Relaxed crystal structures

NaCuTe (Pnma), relaxed in r2SCAN+rVV10:
{"group": "Pnma", "cell": {"a": 7.569, "b": 4.45, "c": 7.622}, "sites": [["Na", "4c", -0.0007, 0.25, 0.1925], ["Cu", "4c", 0.1553, 0.25, 0.5759], ["Te", "4c", 0.2853, 0.25, 0.8983]]}

AgInTe (Pnma), relaxed in r2SCAN+rVV10:
{"group": "Pnma", "cell": {"a": 9.346, "b": 4.644, "c": 7.507}, "sites": [["In", "4c", -0.0698, 0.25, 0.1358], ["Ag", "4c", 0.152, 0.25, 0.606], ["Te", "4c", 0.3405, 0.25, 0.8885]]}

NaTlPo (Pnma), relaxed in r2SCAN+rVV10:
{"group": "Pnma", "cell": {"a": 8.135, "b": 5.217, "c": 9.311}, "sites": [["Tl", "4c", 0.0141, 0.25, 0.196], ["Na", "4c", 0.148, 0.25, 0.5791], ["Po", "4c", 0.2508, 0.25, 0.9071]]}

LiTlPo (Pnma), relaxed in r2SCAN+rVV10:
{"group": "Pnma", "cell": {"a": 8.863, "b": 4.906, "c": 7.901}, "sites": [["Tl", "4c", 0.0046, 0.25, 0.1618], ["Li", "4c", 0.1369, 0.25, 0.5692], ["Po", "4c", 0.3091, 0.25, 0.8791]]}

LiTlPo (P63mc), relaxed in r2SCAN+rVV10:
{"group": "P6_3mc", "cell": {"a": 4.996, "c": 8.112}, "sites": [["Tl", "2a", 0, 0, 0.98], ["Li", "2b", "1/3", "2/3", 0.6602], ["Po", "2b", "1/3", "2/3", 0.2554]]}

LiTlPo (R-3m), relaxed in r2SCAN+rVV10:
{"group": "R-3m", "cell": {"a": 4.704, "c": 30.134}, "sites": [["Tl", "6c", 0, 0, 0.1261], ["Li", "6c", 0, 0, 0.3656], ["Po", "6c", 0, 0, 0.2694]]}
